Relaxed structures from a DFT study of Tl substituting for Au at the Σ7 (321)[-111] symmetric tilt grain boundary in fcc Au; one Tl atom per 0.32 nm² of boundary, pulled along its normal at 0 K with the lateral lattice held, 44-site bicrystal 5.1 Å across at its narrowest with boundaries 12 Å apart

They can include metastable forms, forms that only their symmetry keeps from distorting, and reference structures, such as a clean host or a free molecule. Many lattices were held, and may come from another functional. Learned potentials proposed many of the starting structures, and made any amorphous part.

A periodic cell (42 Au and 2 Tl atoms), relaxed in r2SCAN with the lattice held, which leaves a compressive stress of 2.4 GPa along z:
44
Lattice="4.7654 4.4576 0 -2.3827 4.4576 0 0 0 24.8526" pbc="T T T"
Au 4.077 5.621 0.607
Tl 1.853 7.319 0.837
Au 1.624 4.104 1.457
Au -0.617 5.791 2.083
Au -0.639 3.011 2.723
Au 4.101 4.616 3.263
Au 1.754 6.175 3.733
Au 1.776 3.319 4.272
Au -0.606 4.931 4.85
Au -0.619 2.073 5.45
Au 1.779 8.124 5.948
Au 1.783 5.252 6.492
Au 1.798 2.388 6.989
Au -0.597 3.988 7.59
Au -0.595 1.142 8.167
Au 1.809 7.201 8.707
Au 1.846 4.302 9.176
Au -0.561 5.906 9.716
Au -0.584 3.126 10.356
Au 4.324 4.813 10.981
Tl 1.713 6.055 11.602
Au 1.871 3.295 11.832
Au -1.537 3.394 13.014
Au 0.571 1.633 13.514
Au 0.707 4.675 14.035
Au 3.03 3.064 14.455
Au 2.998 5.876 15.1
Au -1.786 4.271 15.703
Au 0.613 2.703 16.181
Au 0.6 5.59 16.726
Au 2.967 3.976 17.276
Au 2.983 6.839 17.851
Au 0.593 0.795 18.388
Au 0.591 3.663 18.903
Au 0.584 6.534 19.44
Au 2.983 4.939 20.016
Au 2.967 7.782 20.565
Au 0.571 1.754 21.11
Au 0.587 4.644 21.588
Au 2.951 3.039 22.19
Au 2.92 5.851 22.835
Au -1.906 4.24 23.257
Au 0.612 2.825 23.777
Au 0.338 5.522 24.277

A periodic cell (42 Au and 2 Tl atoms), relaxed in r2SCAN with the lattice held, which leaves a tensile stress of 2.2 GPa along z:
44
Lattice="4.7654 4.4576 0 -2.3827 4.4576 0 0 0 25.5981" pbc="T T T"
Au -0.564 1.141 0.639
Tl 1.919 7.269 0.837
Au 1.681 4.069 1.541
Au -0.532 5.751 2.181
Au -0.587 2.955 2.832
Au 4.146 4.576 3.346
Au 1.803 6.152 3.897
Au 1.81 3.297 4.412
Au -0.586 4.912 4.997
Au -0.607 2.068 5.623
Au 1.781 8.133 6.113
Au 1.772 5.243 6.702
Au 1.778 2.393 7.192
Au -0.625 4.006 7.817
Au 4.128 5.62 8.403
Au 1.753 7.223 8.918
Au 1.792 4.34 9.467
Au -0.622 5.96 9.982
Au -0.674 3.163 10.634
Au 4.262 4.844 11.275
Tl 1.642 6.104 11.978
Au 1.742 3.315 12.173
Au -1.582 3.482 13.374
Au 0.539 1.711 14.005
Au 0.675 4.683 14.494
Au 3.005 3.094 14.885
Au 2.956 5.918 15.577
Au -1.827 4.29 16.165
Au 0.586 2.722 16.715
Au 0.58 5.598 17.234
Au 2.955 3.983 17.804
Au 2.971 6.849 18.392
Au 0.59 0.787 18.928
Au 0.599 3.657 19.482
Au 0.601 6.511 20.018
Au 2.999 4.92 20.606
Au 2.991 7.764 21.177
Au 0.603 1.725 21.695
Au 0.63 4.615 22.245
Au 2.995 2.987 22.833
Au 2.946 5.813 23.526
Au -1.874 4.225 23.919
Au 0.645 2.742 24.406
Au 0.382 5.429 25.039

A periodic cell (42 Au and 2 Tl atoms), relaxed in r2SCAN with the lattice held, which leaves a tensile stress of 4.4 GPa along z:
44
Lattice="4.7654 4.4576 0 -2.3827 4.4576 0 0 0 26.3437" pbc="T T T"
Tl 1.756 7.28 0.631
Au -0.568 1.211 0.726
Au 1.79 4.265 1.843
Au -0.548 5.826 2.282
Au -0.544 2.993 2.936
Au 4.204 4.592 3.449
Au 1.844 6.211 4.062
Au 1.849 3.318 4.611
Au -0.57 4.923 5.134
Au -0.589 2.088 5.786
Au 1.808 8.148 6.289
Au 1.762 5.224 6.89
Au 1.776 2.368 7.393
Au -0.626 3.991 8.045
Au 4.105 5.596 8.568
Au 1.727 7.16 9.117
Au 1.75 4.322 9.73
Au -0.65 5.921 10.243
Au -0.644 3.089 10.901
Au 4.164 4.649 11.334
Au 1.762 3.246 12.451
Tl 1.822 6.093 12.552
Au -1.516 3.854 13.599
Au 0.538 1.988 14.546
Au 0.679 4.815 15.007
Au 3.061 3.225 15.294
Au 2.965 6.009 16.095
Au -1.823 4.378 16.585
Au 0.564 2.802 17.292
Au 0.569 5.655 17.772
Au 2.963 4.018 18.333
Au 2.956 6.89 18.93
Au 0.582 0.802 19.454
Au 0.606 3.671 20.071
Au 0.614 6.498 20.594
Au 2.99 4.912 21.192
Au 3.001 7.733 21.753
Au 0.624 1.67 22.232
Au 0.628 4.55 22.941
Au 2.988 2.919 23.429
Au 2.892 5.702 24.229
Au -1.876 4.112 24.519
Au 0.651 2.48 24.978
Au 0.318 5.07 25.928

A periodic cell (42 Au and 2 Tl atoms), relaxed in r2SCAN with the lattice held, which leaves a tensile stress of 4.7 GPa along z:
44
Lattice="4.7654 4.4576 0 -2.3827 4.4576 0 0 0 27.0893" pbc="T T T"
Tl 1.191 6.908 0.087
Au -0.392 4.167 0.472
Au -0.491 1.177 0.804
Au 1.971 4.382 1.98
Au -0.473 5.964 2.612
Au -0.502 3.028 3.086
Au 4.258 4.618 3.569
Au 1.895 6.27 4.229
Au 1.879 3.362 4.82
Au -0.552 4.929 5.347
Au -0.564 2.089 5.921
Au 1.816 8.153 6.486
Au 1.762 5.222 7.068
Au 1.759 2.37 7.632
Au -0.635 3.987 8.207
Au 4.082 5.556 8.734
Au 1.684 7.105 9.325
Au 1.704 4.299 9.982
Au -0.686 5.887 10.466
Au -0.713 2.955 10.944
Au 3.993 4.535 11.574
Au 1.691 3.284 12.744
Au -0.791 4.753 13.084
Tl 2.385 6.463 13.463
Au 0.683 1.966 15.058
Au 0.686 4.761 15.46
Au 3.06 3.174 16.07
Au 3.022 6.001 16.571
Au -1.783 4.39 17.136
Au 0.558 2.795 17.8
Au 0.596 5.627 18.314
Au 2.966 4.012 18.923
Au 2.959 6.893 19.469
Au 0.597 0.817 20.029
Au 0.592 3.657 20.612
Au 0.614 6.497 21.171
Au 2.989 4.919 21.717
Au 2.977 7.76 22.331
Au 0.632 1.676 22.839
Au 0.588 4.54 23.505
Au 2.933 2.93 24.066
Au 2.893 5.754 24.57
Au -1.884 4.166 25.193
Au 0.506 2.505 25.577

A periodic cell (42 Au and 2 Tl atoms), relaxed in r2SCAN with the lattice held, which leaves a tensile stress of 6.4 GPa along z:
44
Lattice="4.7654 4.4576 0 -2.3827 4.4576 0 0 0 27.8349" pbc="T T T"
Tl 1.153 7.022 0.091
Au -0.39 4.21 0.495
Au -0.435 1.27 0.926
Au 1.972 4.465 2.081
Au -0.443 6 2.714
Au -0.47 3.097 3.197
Au 4.263 4.677 3.69
Au 1.922 6.323 4.375
Au 1.904 3.384 4.962
Au -0.537 4.945 5.496
Au -0.541 2.105 6.095
Au 1.836 8.157 6.679
Au 1.78 5.205 7.243
Au 1.773 2.341 7.825
Au -0.614 3.959 8.424
Au 4.093 5.523 8.961
Au 1.691 7.037 9.547
Au 1.734 4.224 10.223
Au -0.687 5.8 10.722
Au -0.713 2.907 11.214
Au 4.024 4.439 11.842
Au 1.66 3.18 12.975
Au -0.767 4.701 13.441
Tl 2.432 6.322 13.827
Au 0.737 1.986 15.43
Au 0.662 4.769 15.908
Au 3.014 3.159 16.677
Au 3.01 6.006 17.034
Au -1.792 4.404 17.616
Au 0.523 2.775 18.277
Au 0.579 5.602 18.858
Au 2.95 4.011 19.489
Au 2.95 6.895 20.006
Au 0.595 0.825 20.59
Au 0.58 3.657 21.172
Au 0.608 6.503 21.757
Au 2.99 4.931 22.276
Au 2.978 7.797 22.91
Au 0.648 1.708 23.482
Au 0.576 4.542 24.147
Au 2.934 2.941 24.716
Au 2.922 5.785 25.089
Au -1.886 4.175 25.895
Au 0.448 2.508 26.303

A periodic cell (42 Au and 2 Tl atoms), relaxed in r2SCAN with the lattice held, which leaves a tensile stress of 6.8 GPa along z:
44
Lattice="4.7654 4.4576 0 -2.3827 4.4576 0 0 0 28.2077" pbc="T T T"
Tl 1.002 7.228 0.061
Au -0.459 4.273 0.483
Au -0.488 1.341 1.044
Au 1.896 4.55 2.141
Au -0.49 6.056 2.763
Au -0.509 3.184 3.261
Au 4.206 4.746 3.772
Au 1.885 6.383 4.442
Au 1.868 3.421 5.032
Au -0.565 4.978 5.577
Au -0.565 2.125 6.183
Au 1.819 8.163 6.767
Au 1.771 5.207 7.332
Au 1.774 2.331 7.915
Au -0.61 3.936 8.521
Au 4.108 5.495 9.064
Au 1.708 6.987 9.658
Au 1.772 4.167 10.321
Au -0.665 5.728 10.84
Au -0.685 2.859 11.337
Au 4.086 4.361 11.956
Au 1.701 3.124 13.041
Au -0.71 4.641 13.628
Tl 2.653 6.097 14.085
Au 0.791 2.072 15.527
Au 0.59 4.806 16.188
Au 2.951 3.186 16.99
Au 2.952 6.038 17.312
Au -1.839 4.442 17.869
Au 0.472 2.787 18.513
Au 0.55 5.602 19.146
Au 2.944 4.016 19.779
Au 2.954 6.891 20.303
Au 0.6 0.823 20.879
Au 0.592 3.645 21.464
Au 0.622 6.49 22.041
Au 3.012 4.908 22.567
Au -1.747 3.318 23.197
Au 0.711 1.678 23.819
Au 0.642 4.486 24.473
Au 2.991 2.887 25.042
Au 2.998 5.742 25.359
Au -1.793 4.124 26.153
Au 0.427 2.419 26.767

A periodic cell (42 Au and 2 Tl atoms), relaxed in r2SCAN with the lattice held, which leaves a tensile stress of 5.7 GPa along z:
44
Lattice="4.7654 4.4576 0 -2.3827 4.4576 0 0 0 28.3941" pbc="T T T"
Au -0.411 4.254 0.566
Au -0.453 1.304 0.868
Au 2.037 4.476 2.09
Au -0.304 6.033 2.748
Au -0.331 3.093 3.194
Au 4.422 4.675 3.602
Au 2.129 6.336 4.374
Au 2.147 3.424 4.956
Au -0.264 4.968 5.484
Au -0.246 2.122 6.055
Au 2.167 8.187 6.645
Au 2.142 5.261 7.227
Au 2.161 2.383 7.774
Au -0.226 4.001 8.383
Au -0.214 1.137 8.915
Au 2.155 7.101 9.535
Au 2.228 4.289 10.056
Au -0.167 5.82 10.729
Au -0.179 2.944 11.208
Au 4.633 4.533 11.741
Au 2.25 3.44 12.717
Au -0.309 4.441 13.639
Tl 3.876 4.581 14.942
Au 1.137 2.302 14.987
Au 0.184 4.69 16.436
Au 2.492 3.079 17.297
Au 2.426 5.893 17.862
Au 2.451 8.766 18.295
Au 0.022 2.711 18.796
Au 0.001 5.534 19.441
Au 2.44 3.956 20.124
Au 2.499 6.868 20.668
Au 0.128 0.841 21.23
Au 0.126 3.694 21.796
Au 0.18 6.535 22.356
Au 2.562 4.971 22.911
Au 2.586 7.877 23.531
Au 0.261 1.794 24.087
Au 0.201 4.673 24.755
Au 2.617 3.106 25.276
Au 2.566 5.939 25.714
Au -2.227 4.308 26.666
Au 0.163 2.659 26.812
Tl 0.76 7.035 28.365

A periodic cell (42 Au and 2 Tl atoms), relaxed in PBEsol with the lattice held, which leaves a compressive stress of 2.3 GPa along z:
44
Lattice="4.7135 4.4091 0 -2.3567 4.4091 0 0 0 24.5818" pbc="T T T"
Au 4.056 5.544 0.593
Tl 1.863 7.226 0.832
Au 1.651 4.075 1.434
Au -0.592 5.736 2.047
Au -0.6 2.983 2.675
Au 4.08 4.558 3.223
Au 1.752 6.104 3.671
Au 1.769 3.28 4.224
Au -0.588 4.874 4.788
Au -0.602 2.046 5.372
Au 1.77 8.025 5.881
Au 1.769 5.194 6.407
Au 1.784 2.356 6.915
Au -0.586 3.936 7.5
Au -0.587 1.122 8.062
Au 1.786 7.116 8.617
Au 1.815 4.254 9.065
Au -0.576 5.829 9.612
Au -0.584 3.076 10.24
Au 4.242 4.737 10.852
Tl 1.674 5.995 11.458
Au 1.837 3.267 11.694
Au -1.532 3.343 12.87
Au 0.557 1.608 13.347
Au 0.685 4.629 13.869
Au 2.994 3.033 14.285
Au 2.963 5.809 14.931
Au -1.763 4.226 15.527
Au 0.612 2.674 15.984
Au 0.595 5.53 16.538
Au 2.939 3.932 17.078
Au 2.957 6.762 17.646
Au 0.591 0.787 18.183
Au 0.589 3.618 18.686
Au 0.58 6.462 19.224
Au 2.954 4.883 19.792
Au 2.941 7.694 20.332
Au 0.567 1.73 20.886
Au 0.585 4.588 21.342
Au 2.93 3.006 21.939
Au 2.899 5.78 22.584
Au -1.862 4.184 23
Au 0.622 2.797 23.523
Au 0.356 5.471 23.998

A periodic cell (42 Au and 2 Tl atoms), relaxed in PBEsol with the lattice held, which leaves a tensile stress of 3.0 GPa along z:
44
Lattice="4.7135 4.4091 0 -2.3567 4.4091 0 0 0 25.3193" pbc="T T T"
Au -0.553 1.122 0.616
Tl 1.919 7.188 0.845
Au 1.703 4.059 1.515
Au -0.524 5.707 2.135
Au -0.552 2.937 2.779
Au 4.121 4.528 3.307
Au 1.791 6.085 3.824
Au 1.798 3.264 4.363
Au -0.574 4.86 4.933
Au -0.596 2.04 5.54
Au 1.767 8.033 6.044
Au 1.751 5.191 6.611
Au 1.758 2.367 7.116
Au -0.62 3.956 7.722
Au 4.078 5.553 8.293
Au 1.727 7.139 8.831
Au 1.755 4.288 9.348
Au -0.642 5.878 9.877
Au -0.67 3.107 10.52
Au 4.173 4.755 11.141
Tl 1.601 6.038 11.812
Au 1.717 3.286 12.039
Au -1.593 3.416 13.234
Au 0.512 1.677 13.824
Au 0.639 4.644 14.317
Au 2.952 3.066 14.716
Au 2.909 5.854 15.403
Au -1.811 4.251 15.988
Au 0.574 2.699 16.505
Au 0.563 5.545 17.039
Au 2.915 3.948 17.599
Au 2.934 6.779 18.182
Au 0.577 0.788 18.719
Au 0.585 3.622 19.256
Au 0.586 6.449 19.794
Au 2.961 4.871 20.378
Au 2.956 7.684 20.936
Au 0.588 1.711 21.47
Au 0.618 4.567 21.987
Au 2.969 2.964 22.574
Au 2.926 5.753 23.259
Au -1.832 4.175 23.659
Au 0.653 2.731 24.151
Au 0.401 5.401 24.742

A periodic cell (42 Au and 2 Tl atoms), relaxed in PBEsol with the lattice held, which leaves a tensile stress of 6.2 GPa along z:
44
Lattice="4.7135 4.4091 0 -2.3567 4.4091 0 0 0 26.0567" pbc="T T T"
Au -0.453 1.137 0.671
Tl 1.912 7.165 0.786
Au 1.79 4.185 1.723
Au -0.486 5.766 2.249
Au -0.509 2.951 2.872
Au 4.173 4.533 3.407
Au 1.835 6.114 3.998
Au 1.826 3.273 4.535
Au -0.559 4.859 5.08
Au -0.579 2.047 5.705
Au 1.78 8.04 6.217
Au 1.744 5.171 6.811
Au 1.747 2.348 7.323
Au -0.631 3.946 7.949
Au 4.054 5.532 8.492
Au 1.689 7.1 9.029
Au 1.707 4.272 9.621
Au -0.68 5.855 10.156
Au -0.704 3.04 10.78
Au 4.09 4.621 11.302
Tl 1.609 6.049 12.237
Au 1.619 3.26 12.358
Au -1.581 3.571 13.553
Au 0.54 1.802 14.365
Au 0.657 4.67 14.776
Au 3 3.112 15.155
Au 2.913 5.893 15.892
Au -1.81 4.28 16.449
Au 0.566 2.732 17.061
Au 0.561 5.563 17.545
Au 2.918 3.961 18.129
Au 2.921 6.792 18.72
Au 0.573 0.786 19.254
Au 0.58 3.622 19.829
Au 0.589 6.433 20.363
Au 2.949 4.855 20.955
Au 2.949 7.66 21.538
Au 0.589 1.673 22.021
Au 0.607 4.532 22.635
Au 2.956 2.919 23.191
Au 2.87 5.702 23.926
Au -1.859 4.143 24.306
Au 0.616 2.598 24.718
Au 0.38 5.236 25.534

A periodic cell (42 Au and 2 Tl atoms), relaxed in PBEsol with the lattice held, which leaves a tensile stress of 5.9 GPa along z:
44
Lattice="4.7135 4.4091 0 -2.3567 4.4091 0 0 0 26.7942" pbc="T T T"
Tl 1.184 6.851 0.073
Au -0.422 4.12 0.444
Au -0.524 1.167 0.775
Au 1.917 4.336 1.947
Au -0.499 5.91 2.553
Au -0.522 3.01 3.038
Au 4.19 4.581 3.535
Au 1.845 6.197 4.165
Au 1.83 3.331 4.753
Au -0.564 4.885 5.28
Au -0.578 2.062 5.845
Au 1.777 8.051 6.4
Au 1.729 5.17 6.986
Au 1.728 2.343 7.543
Au -0.643 3.929 8.107
Au 4.033 5.481 8.632
Au 1.661 7.026 9.222
Au 1.673 4.234 9.856
Au -0.684 5.807 10.347
Au -0.707 2.902 10.83
Au 3.945 4.477 11.44
Au 1.675 3.236 12.622
Au -0.782 4.692 12.935
Tl 2.337 6.376 13.318
Au 0.605 1.928 14.878
Au 0.627 4.699 15.31
Au 2.978 3.12 15.866
Au 2.948 5.919 16.402
Au -1.795 4.322 16.946
Au 0.544 2.747 17.598
Au 0.572 5.553 18.112
Au 2.928 3.954 18.697
Au 2.924 6.792 19.251
Au 0.583 0.783 19.801
Au 0.585 3.598 20.378
Au 0.6 6.406 20.93
Au 2.954 4.835 21.483
Au 2.952 7.646 22.063
Au 0.624 1.635 22.584
Au 0.608 4.466 23.234
Au 2.93 2.868 23.781
Au 2.904 5.67 24.311
Au -1.814 4.092 24.857
Au 0.559 2.452 25.312

A periodic cell (42 Au and 2 Tl atoms), relaxed in PBEsol with the lattice held, which leaves a tensile stress of 7.8 GPa along z:
44
Lattice="4.7135 4.4091 0 -2.3567 4.4091 0 0 0 27.5317" pbc="T T T"
Tl 1.152 6.98 0.09
Au -0.413 4.152 0.46
Au -0.458 1.251 0.914
Au 1.918 4.405 2.055
Au -0.473 5.935 2.656
Au -0.497 3.071 3.151
Au 4.191 4.633 3.669
Au 1.86 6.24 4.314
Au 1.842 3.348 4.895
Au -0.56 4.898 5.432
Au -0.569 2.074 6.019
Au 1.782 8.054 6.589
Au 1.732 5.155 7.164
Au 1.726 2.316 7.735
Au -0.641 3.902 8.32
Au 4.028 5.452 8.858
Au 1.654 6.97 9.439
Au 1.679 4.168 10.083
Au -0.701 5.732 10.602
Au -0.726 2.867 11.097
Au 3.954 4.398 11.696
Au 1.62 3.144 12.84
Au -0.781 4.652 13.29
Tl 2.371 6.235 13.664
Au 0.655 1.965 15.26
Au 0.606 4.726 15.748
Au 2.94 3.123 16.463
Au 2.943 5.941 16.867
Au -1.798 4.352 17.43
Au 0.516 2.747 18.078
Au 0.568 5.545 18.64
Au 2.924 3.964 19.249
Au 2.924 6.804 19.783
Au 0.59 0.796 20.352
Au 0.585 3.598 20.931
Au 0.608 6.408 21.499
Au 2.966 4.838 22.032
Au 2.964 7.667 22.643
Au 0.659 1.646 23.205
Au 0.618 4.448 23.853
Au 2.945 2.858 24.418
Au 2.95 5.678 24.817
Au -1.787 4.074 25.532
Au 0.519 2.425 26.028

A periodic cell (42 Au and 2 Tl atoms), relaxed in PBEsol with the lattice held, which leaves a tensile stress of 6.7 GPa along z:
44
Lattice="4.7135 4.4091 0 -2.3567 4.4091 0 0 0 28.2691" pbc="T T T"
Au -0.745 4.387 0.497
Au 3.828 5.416 1.402
Au 1.462 4.289 2.37
Au 1.505 1.457 2.918
Au -0.867 3.023 3.398
Au 3.837 4.536 4.037
Au 1.542 6.148 4.567
Au 1.53 3.258 5.173
Au -0.819 4.828 5.706
Au -0.821 2.004 6.304
Au 1.557 7.976 6.841
Au 1.532 5.098 7.43
Au 1.562 2.265 7.992
Au -0.796 3.852 8.564
Au 3.903 5.405 9.095
Au 1.563 6.925 9.694
Au 1.606 4.129 10.321
Au -0.75 5.685 10.837
Au -0.768 2.843 11.35
Au 3.964 4.395 11.842
Au 1.56 3.085 13.037
Au -0.662 4.671 13.58
Tl 3.382 4.776 14.565
Au 0.855 1.972 15.62
Au 0.714 4.701 16.151
Au 3.107 3.066 16.955
Au 3.115 5.922 17.342
Au -1.596 4.336 17.888
Au 0.725 2.738 18.504
Au 0.802 5.541 19.086
Au 3.181 4.002 19.7
Au 3.187 6.842 20.237
Au 0.879 0.845 20.787
Au 0.876 3.656 21.359
Au 0.897 6.499 21.913
Au 3.299 4.944 22.458
Au -1.371 3.38 23.093
Au 0.99 1.773 23.724
Au 0.962 4.598 24.225
Au 0.98 7.433 24.718
Au 3.29 5.803 25.244
Au -1.369 4.191 25.987
Au 0.166 2.121 27.388
Tl 2.146 4.251 27.561

A periodic cell (42 Au and 2 Tl atoms), relaxed in PBEsol with the lattice held, which leaves a tensile stress of 6.8 GPa along z:
44
Lattice="4.7135 4.4091 0 -2.3567 4.4091 0 0 0 27.9004" pbc="T T T"
Au -0.532 4.115 0.515
Au -0.425 1.277 1.082
Au 1.821 4.359 2.245
Au -0.518 5.92 2.772
Au -0.564 3.08 3.266
Au 4.142 4.632 3.792
Au 1.819 6.24 4.405
Au 1.808 3.348 5.015
Au -0.578 4.899 5.546
Au -0.588 2.072 6.126
Au 1.782 8.049 6.676
Au 1.737 5.17 7.27
Au 1.75 2.33 7.82
Au -0.616 3.911 8.399
Au 4.067 5.462 8.931
Au 1.701 6.979 9.541
Au 1.735 4.178 10.155
Au -0.63 5.731 10.679
Au -0.675 2.891 11.174
Au 4.057 4.451 11.7
Au 1.591 3.124 12.864
Au -0.66 4.695 13.429
Tl 3.309 4.794 14.423
Au 0.74 2.014 15.414
Au 0.551 4.711 16.035
Au 2.937 3.071 16.804
Au 2.932 5.914 17.196
Au -1.797 4.324 17.75
Au 0.518 2.717 18.341
Au 0.561 5.515 18.941
Au 2.916 3.954 19.551
Au 2.925 6.795 20.067
Au 0.595 0.802 20.633
Au 0.573 3.601 21.213
Au 0.6 6.426 21.778
Au 2.967 4.857 22.294
Au -1.75 3.295 22.905
Au 0.651 1.685 23.505
Au 0.611 4.487 24.091
Au 2.95 2.894 24.653
Au 2.946 5.737 25.043
Au -1.735 4.096 25.807
Au 0.43 2.381 26.436
Tl 2.572 4.019 27.422

A periodic cell (42 Au and 2 Tl atoms), relaxed in PBEsol with the lattice held, which leaves a tensile stress of 8.2 GPa along z:
44
Lattice="4.7135 4.4091 0 -2.3567 4.4091 0 0 0 27.716" pbc="T T T"
Tl 1.109 7.051 0.081
Au -0.422 4.166 0.464
Au -0.449 1.277 0.95
Au 1.912 4.433 2.084
Au -0.47 5.951 2.682
Au -0.494 3.096 3.181
Au 4.189 4.655 3.703
Au 1.863 6.258 4.351
Au 1.844 3.361 4.931
Au -0.559 4.909 5.473
Au -0.566 2.083 6.063
Au 1.785 8.058 6.635
Au 1.734 5.154 7.21
Au 1.73 2.312 7.783
Au -0.636 3.894 8.374
Au 4.032 5.441 8.913
Au 1.657 6.954 9.495
Au 1.686 4.148 10.143
Au -0.698 5.708 10.665
Au -0.724 2.85 11.161
Au 3.962 4.371 11.762
Au 1.616 3.112 12.901
Au -0.772 4.631 13.376
Tl 2.404 6.178 13.757
Au 0.672 1.957 15.353
Au 0.605 4.716 15.855
Au 2.934 3.109 16.608
Au 2.943 5.933 16.984
Au -1.797 4.348 17.548
Au 0.511 2.737 18.197
Au 0.569 5.532 18.772
Au 2.927 3.957 19.386
Au 2.928 6.797 19.915
Au 0.595 0.791 20.487
Au 0.59 3.592 21.066
Au 0.613 6.403 21.64
Au 2.973 4.834 22.17
Au -1.741 3.261 22.781
Au 0.676 1.648 23.359
Au 0.629 4.443 24.007
Au 2.956 2.855 24.575
Au 2.969 5.681 24.944
Au -1.769 4.073 25.687
Au 0.511 2.418 26.216

A periodic cell (42 Au and 2 Tl atoms), relaxed in RPBE with the lattice held, which leaves a compressive stress of 2.3 GPa along z:
44
Lattice="4.8478 4.5347 0 -2.4239 4.5347 0 0 0 25.2823" pbc="T T T"
Au 4.175 5.722 0.621
Tl 1.878 7.436 0.824
Au 1.642 4.199 1.506
Au -0.629 5.905 2.137
Au -0.65 3.06 2.782
Au 4.173 4.692 3.314
Au 1.79 6.281 3.81
Au 1.812 3.375 4.352
Au -0.616 5.011 4.935
Au -0.628 2.103 5.545
Au 1.813 8.262 6.044
Au 1.814 5.333 6.606
Au 1.83 2.42 7.104
Au -0.604 4.047 7.715
Au -0.608 1.147 8.298
Au 1.838 7.312 8.84
Au 1.88 4.366 9.335
Au -0.569 5.998 9.868
Au -0.589 3.153 10.512
Au 4.413 4.859 11.147
Tl 1.752 6.157 11.824
Au 1.88 3.337 12.027
Au -1.524 3.466 13.229
Au 0.606 1.658 13.776
Au 0.747 4.723 14.311
Au 3.106 3.098 14.699
Au 3.066 5.974 15.366
Au -1.812 4.331 15.973
Au 0.629 2.736 16.484
Au 0.617 5.681 17.019
Au 3.023 4.038 17.572
Au 3.037 6.951 18.161
Au 0.603 0.797 18.701
Au 0.604 3.726 19.229
Au 0.594 6.641 19.769
Au 3.032 5.019 20.359
Au 3.015 7.91 20.911
Au 0.579 1.786 21.446
Au 0.595 4.725 21.958
Au 2.991 3.083 22.565
Au 2.948 5.959 23.232
Au -1.963 4.335 23.62
Au 0.603 2.863 24.154
Au 0.309 5.59 24.702

A periodic cell (42 Au and 2 Tl atoms), relaxed in RPBE with the lattice held, which leaves a tensile stress of 0.9 GPa along z:
44
Lattice="4.8478 4.5347 0 -2.4239 4.5347 0 0 0 26.0407" pbc="T T T"
Au -0.574 1.192 0.661
Tl 1.885 7.404 0.784
Au 1.729 4.278 1.704
Au -0.581 5.919 2.239
Au -0.597 3.039 2.883
Au 4.226 4.676 3.403
Au 1.837 6.293 3.984
Au 1.849 3.368 4.525
Au -0.599 5.001 5.083
Au -0.614 2.108 5.714
Au 1.823 8.274 6.215
Au 1.799 5.321 6.813
Au 1.812 2.417 7.312
Au -0.627 4.057 7.945
Au 4.197 5.691 8.503
Au 1.783 7.302 9.043
Au 1.82 4.384 9.623
Au -0.63 6.02 10.144
Au -0.643 3.138 10.787
Au 4.319 4.78 11.325
Tl 1.737 6.193 12.243
Au 1.771 3.335 12.365
Au -1.55 3.648 13.556
Au 0.591 1.807 14.324
Au 0.734 4.756 14.785
Au 3.115 3.152 15.138
Au 3.038 6.03 15.858
Au -1.836 4.368 16.432
Au 0.602 2.781 17.056
Au 0.602 5.706 17.539
Au 3.018 4.055 18.113
Au 3.021 6.973 18.712
Au 0.597 0.794 19.242
Au 0.609 3.73 19.826
Au 0.611 6.62 20.356
Au 3.037 5.002 20.955
Au 3.029 7.887 21.53
Au 0.604 1.743 22.012
Au 0.619 4.69 22.635
Au 3.016 3.029 23.209
Au 2.938 5.905 23.93
Au -1.952 4.303 24.283
Au 0.616 2.715 24.744
Au 0.332 5.408 25.512

A periodic cell (42 Au and 2 Tl atoms), relaxed in RPBE with the lattice held, which leaves a tensile stress of 1.1 GPa along z:
44
Lattice="4.8478 4.5347 0 -2.4239 4.5347 0 0 0 26.7992" pbc="T T T"
Tl 1.179 6.992 0.103
Au -0.483 4.187 0.468
Au 4.241 5.662 0.704
Au 1.929 4.411 1.937
Au -0.565 6.038 2.567
Au -0.571 3.033 3.057
Au 4.284 4.656 3.503
Au 1.878 6.341 4.159
Au 1.877 3.404 4.761
Au -0.584 5 5.293
Au -0.594 2.099 5.851
Au 1.839 8.276 6.399
Au 1.796 5.315 7.002
Au 1.805 2.423 7.549
Au -0.629 4.056 8.107
Au 4.182 5.652 8.639
Au 1.757 7.249 9.24
Au 1.774 4.4 9.896
Au -0.643 6.023 10.344
Au -0.649 3.017 10.833
Au 4.129 4.644 11.462
Au 1.817 3.395 12.696
Au -0.732 4.867 12.932
Tl 2.454 6.598 13.296
Au 0.669 1.966 14.904
Au 0.69 4.809 15.334
Au 3.122 3.224 15.785
Au 3.068 6.084 16.396
Au -1.832 4.43 16.941
Au 0.571 2.835 17.619
Au 0.6 5.725 18.11
Au 3.016 4.064 18.692
Au 3.01 6.992 19.26
Au 0.6 0.809 19.802
Au 0.608 3.712 20.397
Au 0.622 6.599 20.938
Au 3.04 4.992 21.507
Au 3.033 7.865 22.088
Au 0.638 1.686 22.58
Au 0.617 4.625 23.258
Au 2.989 2.971 23.803
Au 2.934 5.831 24.414
Au -1.905 4.246 24.865
Au 0.54 2.554 25.295

A periodic cell (42 Au and 2 Tl atoms), relaxed in RPBE with the lattice held, which leaves a tensile stress of 2.9 GPa along z:
44
Lattice="4.8478 4.5347 0 -2.4239 4.5347 0 0 0 27.5577" pbc="T T T"
Tl 1.216 7.017 0.102
Au -0.435 4.197 0.501
Au -0.488 1.191 0.849
Au 1.971 4.447 2.054
Au -0.502 6.037 2.68
Au -0.522 3.066 3.169
Au 4.31 4.686 3.649
Au 1.913 6.37 4.319
Au 1.903 3.403 4.914
Au -0.572 5 5.452
Au -0.581 2.115 6.028
Au 1.839 8.287 6.597
Au 1.79 5.304 7.184
Au 1.786 2.406 7.753
Au -0.647 4.054 8.329
Au 4.15 5.653 8.867
Au 1.717 7.221 9.461
Au 1.744 4.37 10.132
Au -0.696 5.99 10.612
Au -0.716 3.02 11.101
Au 4.082 4.61 11.727
Au 1.694 3.333 12.933
Au -0.783 4.862 13.279
Tl 2.413 6.577 13.678
Au 0.747 1.962 15.342
Au 0.721 4.8 15.721
Au 3.122 3.191 16.421
Au 3.088 6.071 16.879
Au -1.802 4.437 17.452
Au 0.569 2.814 18.113
Au 0.611 5.691 18.64
Au 3.018 4.061 19.271
Au 3.01 6.998 19.809
Au 0.608 0.821 20.378
Au 0.593 3.709 20.958
Au 0.616 6.601 21.529
Au 3.031 5.003 22.066
Au 3.015 7.908 22.697
Au 0.635 1.715 23.224
Au 0.581 4.625 23.887
Au 2.965 2.992 24.459
Au 2.932 5.872 24.913
Au -1.94 4.262 25.619
Au 0.458 2.565 25.994
